Relaxed surfaces of Rb2SnCdS4 (C2/c)

Miller indices refer to the conventional cell with roughly a = 11.2 Å, b = 11.2 Å, c = 15.8 Å, beta = 100.2°. A slab's termination, or an adsorbate's site, needn't be the most stable one. Unless it was free, the lattice is the bulk crystal's, which may come from another functional.

A (001) slab (4 Cd, 8 Rb, 16 S and 4 Sn atoms), relaxed in r2SCAN:
32
Lattice="7.9333 0 0 0.015 7.9333 0 0 0 29.3798" pbc="T T F"
S 6.515 1.758 7.914
S 6.414 5.669 8.009
Rb 3.07 1.66 8.908
Rb 3.084 5.774 8.894
Sn 6.836 3.687 9.255
Cd 6.964 7.713 9.475
S 0.952 3.771 10.501
S 1.132 7.573 10.781
S 4.928 3.758 10.881
S 4.922 7.723 11.142
Cd 0.978 1.714 12.103
Sn 4.976 1.808 12.394
Rb 2.921 5.667 12.937
Rb 7.034 5.719 12.883
S 6.939 2.077 13.728
S 2.996 2.156 13.695
S 4.952 5.777 15.685
S 1.01 5.856 15.652
Rb 5.027 2.266 16.443
Rb 0.914 2.215 16.497
Sn 2.973 6.125 16.986
Cd 6.97 6.219 17.277
S 3.027 0.21 18.238
S 3.021 4.175 18.498
S 6.816 0.36 18.598
S 6.996 4.162 18.879
Cd 0.985 0.22 19.905
Sn 1.113 4.246 20.125
Rb 4.865 2.159 20.486
Rb 4.878 6.273 20.472
S 1.534 2.265 21.371
S 1.434 6.175 21.466

A (111) slab (8 Cd, 16 Rb, 32 S and 8 Sn atoms), relaxed in r2SCAN with the first 26 atoms held:
64
Lattice="7.9333 0 0 -1.492 18.0457 0 0 0 28.45" pbc="T T F"
S 0.185 9.755 11.932
S 4.157 9.985 12.035
S 6.148 13.341 12.084
S 5.745 6.569 12.178
S 2.251 13.235 12.163
Rb 5.718 3.122 12.511
Rb 2.254 7.171 12.652
S 3.771 0.144 12.895
S 2.028 3.849 12.854
S 7.534 0.264 13.177
Rb 0.169 15.581 13.633
Cd 1.68 1.446 13.73
Rb 4.245 15.551 13.704
Cd 6.223 6.825 14.72
Rb 2.167 10.766 14.746
Rb 6.242 10.736 14.817
S 0.37 8.007 15.273
S 5.876 4.423 15.596
S 4.133 8.128 15.555
Rb 5.649 1.1 15.798
Rb 2.186 5.15 15.939
S 2.158 1.703 16.272
S 4.161 13.082 16.287
S 0.263 12.976 16.366
S 2.255 16.332 16.415
S 6.226 16.562 16.518
Rb 2.188 14.886 8.446
Cd 6.248 10.943 8.489
S 0.346 12.216 8.459
S 5.885 8.538 8.821
S 4.086 12.213 8.815
Rb 6.189 14.827 8.937
Rb 5.539 5.195 8.97
Rb 2.143 9.161 9.013
S 2.203 5.903 9.523
S 3.735 2.458 9.626
S 7.684 2.777 9.737
S 4.146 17.17 9.651
S 0.25 17.064 9.776
Sn 3.681 0.205 10.52
Sn 1.794 3.779 10.454
Cd 7.676 0.421 10.694
Cd 0.258 12.121 10.971
Sn 6.118 8.67 11.215
Sn 4.202 12.261 11.209
Sn 2.209 14.056 17.241
Sn 0.293 17.647 17.235
Cd 6.154 14.196 17.479
Cd 0.228 7.851 17.756
Sn 4.222 8.067 17.93
Sn 6.109 4.492 17.996
S 0.219 5.494 18.713
S 6.161 9.253 18.674
S 4.168 5.814 18.824
S 2.265 9.147 18.799
S 5.701 2.369 18.927
Rb 4.268 17.156 19.437
Rb 2.364 3.076 19.48
Rb 0.222 11.49 19.513
S 2.326 14.104 19.635
S 0.526 17.78 19.629
Rb 4.223 11.431 20.004
S 6.066 14.101 19.991
Cd 0.163 15.374 19.961

A (100) slab (8 Cd, 16 Rb, 32 S and 8 Sn atoms), relaxed in r2SCAN with the first 20 atoms held:
64
Lattice="11.2088 0 0 0 15.5403 0 0 0 26.9981" pbc="T T F"
Sn 7.849 2.199 11.844
Sn 3.36 9.969 11.844
Cd 10.704 4.986 12.249
Cd 0.504 12.756 12.249
S 6.203 0.739 12.782
S 5.005 8.509 12.782
Rb 0.894 1.445 13.15
Rb 10.315 9.215 13.15
S 9.204 3.258 13.484
S 3.6 3.758 13.514
S 2.005 11.028 13.484
S 7.609 11.528 13.514
Rb 6.498 5.571 13.848
Rb 4.711 13.341 13.848
S 0.599 6.277 14.216
S 10.61 14.048 14.216
Cd 5.1 2.03 14.749
Cd 6.109 9.801 14.749
Sn 2.245 4.817 15.154
Sn 8.964 12.587 15.154
S 9.026 4.504 7.84
S 2.182 12.274 7.84
Rb 0.242 6.579 8.613
Rb 10.967 14.349 8.613
S 6.029 7.026 8.746
S 5.179 14.796 8.746
Cd 10.285 3.131 9.449
Cd 0.924 10.901 9.449
Sn 7.681 5.605 9.5
Sn 3.528 13.375 9.5
S 9.267 1.01 10.323
S 1.942 8.78 10.323
Rb 3.879 1.746 10.408
Rb 7.329 9.516 10.408
S 1.09 3.927 10.566
S 10.119 11.697 10.566
S 6.434 3.877 10.784
S 4.775 11.648 10.784
Rb 3.706 6.013 10.938
Rb 7.503 13.784 10.938
S 9.146 6.706 11.13
S 2.063 14.476 11.13
S 3.541 0.31 15.868
S 7.668 8.081 15.868
Rb 9.31 1.003 16.06
Rb 1.899 8.773 16.06
S 0.829 3.139 16.214
S 10.38 10.909 16.214
S 6.694 3.089 16.432
S 4.514 10.86 16.432
Rb 9.484 5.27 16.59
Rb 1.725 13.04 16.59
S 3.662 6.006 16.675
S 7.546 13.777 16.675
Sn 2.076 1.411 17.498
Cd 4.68 3.885 17.549
Sn 9.132 9.181 17.498
Cd 6.529 11.656 17.549
S 10.784 7.76 18.253
S 0.425 15.531 18.253
Rb 5.846 0.438 18.385
Rb 5.363 8.208 18.385
S 3.422 2.512 19.158
S 7.787 10.283 19.158
